Relaxed structures from a DFT study of these cases:
- solid Zr(hmds)2Cl2; molecular crystal, 4 formula units per primitive cell, hypothetical packing copied from the Ti analogue
- gaseous Zr(hmds)2Cl2; 4 formula units per primitive cell, hypothetical packing copied from the Ti analogue

They can include metastable forms, forms that only their symmetry keeps from distorting, and reference structures, such as a clean host or a free molecule. Many lattices were held, and may come from another functional.

The crystal (ZrSi4C12H36N2Cl2), relaxed in rev-vdW-DF2 with the lattice free:
{"group": "P2_12_12_1", "cell": {"a": 12.572, "b": 13.259, "c": 14.717}, "sites": [["C", "4a", 0, 0.5875, 0.9483], ["C", "4a", 0.0118, 0.0608, 0.7538], ["C", "4a", 0.0201, 0.6086, 0.4401], ["C", "4a", 0.037, 0.8769, 0.3686], ["C", "4a", 0.0487, 0.8365, 0.9329], ["C", "4a", 0.0707, 0.7022, 0.2314], ["C", "4a", 0.0759, 0.377, 0.3109], ["C", "4a", 0.1712, 0.4611, 0.8552], ["C", "4a", 0.183, 0.1831, 0.9734], ["C", "4a", 0.1909, 0.0167, 0.1206], ["C", "4a", 0.2315, 0.1167, 0.3614], ["C", "4a", 0.2451, 0.7275, 0.0121], ["Cl", "4a", 0.0821, 0.8018, 0.6253], ["Cl", "4a", 0.2353, 0.5421, 0.6148], ["H", "4a", 0.0043, 0.4161, 0.3362], ["H", "4a", 0.0051, 0.3345, 0.6262], ["H", "4a", 0.0089, 0.7983, 0.9899], ["H", "4a", 0.0165, 0.4403, 0.1151], ["H", "4a", 0.0241, 0.5562, 0.4983], ["H", "4a", 0.0256, 0.5505, 0.6791], ["H", "4a", 0.0326, 0.6361, 0.1996], ["H", "4a", 0.0413, 0.0146, 0.5432], ["H", "4a", 0.0452, 0.6014, 0.0112], ["H", "4a", 0.0567, 0.8388, 0.4328], ["H", "4a", 0.0592, 0.9162, 0.952], ["H", "4a", 0.0602, 0.9928, 0.7409], ["H", "4a", 0.0609, 0.572, 0.383], ["H", "4a", 0.0611, 0.1464, 0.5587], ["H", "4a", 0.0656, 0.6761, 0.4596], ["H", "4a", 0.0658, 0.1263, 0.7578], ["H", "4a", 0.1114, 0.9085, 0.3407], ["H", "4a", 0.1115, 0.3371, 0.3688], ["H", "4a", 0.1154, 0.7424, 0.1781], ["H", "4a", 0.1213, 0.3942, 0.8677], ["H", "4a", 0.1291, 0.6746, 0.2814], ["H", "4a", 0.1317, 0.4366, 0.2892], ["H", "4a", 0.1408, 0.2512, 0.9501], ["H", "4a", 0.1499, 0.1403, 0.3448], ["H", "4a", 0.1607, 0.9917, 0.1872], ["H", "4a", 0.1739, 0.1251, 0.9201], ["H", "4a", 0.1743, 0.3019, 0.4997], ["H", "4a", 0.1752, 0.956, 0.0711], ["H", "4a", 0.1989, 0.6658, 0.043], ["H", "4a", 0.2177, 0.4466, 0.7931], ["H", "4a", 0.2222, 0.9744, 0.626], ["H", "4a", 0.2261, 0.0592, 0.4155], ["H", "4a", 0.2268, 0.4688, 0.9129], ["H", "4a", 0.2318, 0.7989, 0.4786], ["H", "4a", 0.2345, 0.9207, 0.8011], ["H", "4a", 0.2481, 0.2118, 0.5632], ["N", "4a", 0.1399, 0.23, 0.169], ["N", "4a", 0.1668, 0.6832, 0.8224], ["Si", "4a", 0.0285, 0.2918, 0.2168], ["Si", "4a", 0.0849, 0.5758, 0.8434], ["Si", "4a", 0.1239, 0.1369, 0.0832], ["Si", "4a", 0.1819, 0.7781, 0.9055], ["Zr", "4a", 0.2183, 0.7002, 0.6919]]}

A free molecule (12 C, 2 Cl, 36 H, 2 N, 4 Si and 1 Zr atoms), relaxed in rev-vdW-DF2:
57
pbc="F F F"
H 0.012 -3.404 2.77
H -1.631 -3.506 2.101
H -1.008 -1.948 2.688
H 0.706 -3.812 -1.514
H -0.386 -4.788 -0.5
H 1.305 -4.548 -0.009
H -2.095 -0.984 -0.089
H -2.345 -2.682 -0.56
H -1.393 -1.621 -1.599
H 3.472 0.727 1.698
H 4.329 -0.507 2.647
H 2.658 -0.073 3.071
H 2.193 -2.977 3.156
H 3.81 -3.33 2.522
H 2.39 -4.071 1.761
H 3.658 -2.74 -0.926
H 4.979 -2.131 0.106
H 4.071 -1.009 -0.93
H -0.1 0.353 2.284
H -0.102 1.979 3.01
H 1.148 1.547 1.842
H -0.809 4.441 1.705
H -1.288 4.551 -0.003
H 0.384 4.118 0.423
H -3.596 2.376 0.815
H -2.914 2.216 2.448
H -3.075 0.782 1.41
H -1.578 -0.182 -3.601
H -2.861 0.931 -4.121
H -3.084 -0.044 -2.651
H -3.938 2.486 -1.409
H -3.487 3.428 -2.842
H -2.9 3.927 -1.244
H -0.005 3.779 -2.725
H -0.888 3.303 -4.2
H 0.45 2.299 -3.601
Cl 1.106 -0.72 -3.075
Cl 2.709 1.808 -0.756
N 1.162 -1.278 0.412
N -0.796 1.381 -0.781
C -0.729 -2.873 2.158
C 0.438 -4.055 -0.472
C -1.609 -1.858 -0.545
C 3.348 -0.229 2.227
C 2.762 -3.15 2.23
C 3.975 -1.9 -0.288
C 0.079 1.418 2.076
C -0.672 3.985 0.711
C -2.831 1.857 1.409
C -2.342 0.52 -3.239
C -3.116 3.053 -1.873
C -0.405 2.919 -3.286
Si -0.118 -2.494 0.42
Si 2.756 -1.626 1.118
Si -1.082 2.149 0.782
Si -1.633 1.948 -2.244
Zr 0.914 0.26 -0.919

A free molecule (12 C, 2 Cl, 36 H, 2 N, 4 Si and 1 Zr atoms), relaxed in rev-vdW-DF2:
57
pbc="F F F"
H 0.068 -2.895 2.798
H -1.447 -3.486 2.08
H -1.233 -1.75 2.404
H 1.193 -3.966 -1.244
H -0.331 -4.682 -0.678
H 1.1 -4.713 0.373
H -2.217 -2.699 -0.73
H -1.138 -1.87 -1.863
H -1.909 -0.96 -0.538
H 3.969 -2.052 -1.167
H 5.157 -1.596 0.08
H 4.225 -0.337 -0.753
H 3.17 0.714 2.09
H 4.189 -0.537 2.836
H 2.454 -0.459 3.225
H 3.12 -4.038 0.936
H 2.249 -3.554 2.416
H 3.995 -3.279 2.28
H -0.522 4.246 0.632
H -1.333 3.989 2.193
H -2.303 4.212 0.723
H -3.749 1.36 0.554
H -3.34 1.49 2.28
H -2.912 0.022 1.371
H 0.917 1.778 2.064
H 0.092 0.203 2.192
H -0.456 1.585 3.165
H -3.68 2.957 -1.113
H -3.444 3.509 -2.782
H -2.537 4.281 -1.467
H 0.201 3.79 -2.631
H -0.745 3.436 -4.098
H 0.538 2.323 -3.584
H -1.608 -0.063 -3.512
H -2.809 1.113 -4.093
H -3.127 0.178 -2.612
Cl 1.274 -0.405 -3.116
Cl 2.662 2.047 -0.469
N 1.255 -1.23 0.293
N -0.781 1.428 -0.725
C -0.716 -2.661 2.062
C 0.552 -4.104 -0.358
C -1.44 -1.917 -0.804
C 4.165 -1.354 -0.336
C 3.19 -0.336 2.415
C 3.047 -3.267 1.716
C -1.384 3.758 1.116
C -2.981 1.119 1.305
C -0.065 1.29 2.175
C -2.925 3.318 -1.827
C -0.264 2.98 -3.216
C -2.341 0.691 -3.189
Si -0.025 -2.446 0.323
Si 2.857 -1.533 1.004
Si -1.312 1.889 0.895
Si -1.555 2.075 -2.189
Zr 0.988 0.412 -0.9
